Relaxed crystal structures

Mn2Rh3Sb (P-3m1), relaxed in r2SCAN:
{"group": "P-3m1", "cell": {"a": 4.384, "c": 5.4}, "sites": [["Sb", "1a", 0, 0, 0], ["Rh", "1b", 0, 0, 0.5], ["Mn", "2d", "1/3", "2/3", 0.344], ["Rh", "2d", "1/3", "2/3", 0.8326]]}

Mn2Rh3As (P-3m1), relaxed in r2SCAN:
{"group": "P-3m1", "cell": {"a": 4.289, "c": 5.281}, "sites": [["As", "1a", 0, 0, 0], ["Rh", "1b", 0, 0, 0.5], ["Mn", "2d", "1/3", "2/3", 0.3425], ["Rh", "2d", "1/3", "2/3", 0.841]]}

Mn3Rh5Sb2 (R-3m), relaxed in r2SCAN:
{"group": "R-3m", "cell": {"a": 4.41, "c": 27.09}, "sites": [["Mn", "3a", 0, 0, 0], ["Mn", "6c", 0, 0, 0.1977], ["Sb", "6c", 0, 0, 0.4009], ["Rh", "3b", 0, 0, 0.5], ["Rh", "6c", 0, 0, 0.1], ["Rh", "6c", 0, 0, 0.3002]]}

Mn3Rh4Te (R-3m), relaxed in r2SCAN:
{"group": "R-3m", "cell": {"a": 4.379, "c": 21.581}, "sites": [["Te", "3a", 0, 0, 0], ["Mn", "6c", 0, 0, 0.2445], ["Mn", "3b", 0, 0, 0.5], ["Rh", "6c", 0, 0, 0.1244], ["Rh", "6c", 0, 0, 0.3749]]}

Mn5Rh7Te2 (R-3m), relaxed in r2SCAN:
{"group": "R-3m", "cell": {"a": 4.4, "c": 37.872}, "sites": [["Mn", "3a", 0, 0, 0], ["Mn", "6c", 0, 0, 0.1448], ["Mn", "6c", 0, 0, 0.2889], ["Te", "6c", 0, 0, 0.4279], ["Rh", "6c", 0, 0, 0.3573], ["Rh", "3b", 0, 0, 0.5], ["Rh", "6c", 0, 0, 0.0715], ["Rh", "6c", 0, 0, 0.2145]]}

Mn5Rh7Te2 (R-3m), relaxed in PBE:
{"group": "R-3m", "cell": {"a": 4.399, "c": 37.909}, "sites": [["Mn", "3a", 0, 0, 0], ["Mn", "6c", 0, 0, 0.1467], ["Mn", "6c", 0, 0, 0.291], ["Te", "6c", 0, 0, 0.4289], ["Rh", "6c", 0, 0, 0.3593], ["Rh", "3b", 0, 0, 0.5], ["Rh", "6c", 0, 0, 0.0711], ["Rh", "6c", 0, 0, 0.2165]]}
